Relaxed point defects in TiTa2B6 (P6/mmm)

Each is one defect in a periodic cell, named by the atoms that it adds and removes. Nearby atoms may have rearranged, and its site needn't be the most stable one. Unless it was free, the lattice is the bulk crystal's, which may come from another functional.

One interstitial H atom (B36HTa12Ti6), relaxed in r2SCAN with the lattice free:
55
Lattice="2.6642 -4.6173 13.112 0.0014 0.0024 -19.6674 5.328 -0.0034 26.2228" pbc="T T T"
B 0.889 -1.516 -14.762
B 0.891 -1.515 -11.478
B 1.788 -3.081 -8.211
B 0.885 -1.517 -8.207
Ta 2.652 -1.499 -6.571
B 0.882 -1.517 -4.922
Ti 2.67 -4.61 -3.287
Ta 2.669 -1.529 -3.284
B 0.887 -1.523 -1.651
B 1.789 -3.082 -1.647
B 3.552 -3.082 -1.644
Ti 2.67 -4.61 -0.008
Ta 2.67 -1.531 -0.009
B 1.79 -3.083 1.625
B 3.552 -3.082 1.627
B 0.888 -1.526 1.633
B 1.779 -0.011 1.658
Ti 2.671 -4.608 3.27
Ta 2.671 -1.534 3.269
B 4.432 -4.607 4.901
B 1.791 -3.083 4.901
B 3.551 -3.083 4.906
B 4.452 -1.523 4.899
Ti 2.67 -4.609 6.544
Ta 2.671 -1.532 6.544
Ti 5.313 -0.031 6.541
B 4.431 -4.607 8.187
B 1.791 -3.083 8.187
B 3.551 -3.083 8.184
B 4.451 -1.525 8.188
Ti 2.67 -4.61 9.82
Ta 5.337 -3.072 9.818
Ta 2.668 -1.531 9.818
B 3.551 -3.084 11.396
B 4.434 -4.612 11.456
B 6.239 -4.612 11.46
B 4.452 -1.523 11.461
Ta 5.372 -3.073 13.097
H 3.528 -3.123 13.34
B 6.241 -4.614 14.745
B 3.548 -3.089 14.798
B 4.46 -1.508 14.759
Ta 5.337 -3.072 16.383
B 4.432 -4.611 18.021
B 6.233 -4.612 18.017
B 4.452 -1.523 18.019
Ta 5.335 -3.072 19.658
B 4.431 -4.61 21.292
B 6.23 -4.613 21.3
B 7.096 -3.084 21.325
B 4.452 -1.523 21.294
Ta 5.332 -3.074 22.937
B 6.237 -4.61 24.573
Ta 5.334 -3.072 26.211
B 6.237 -4.608 27.856
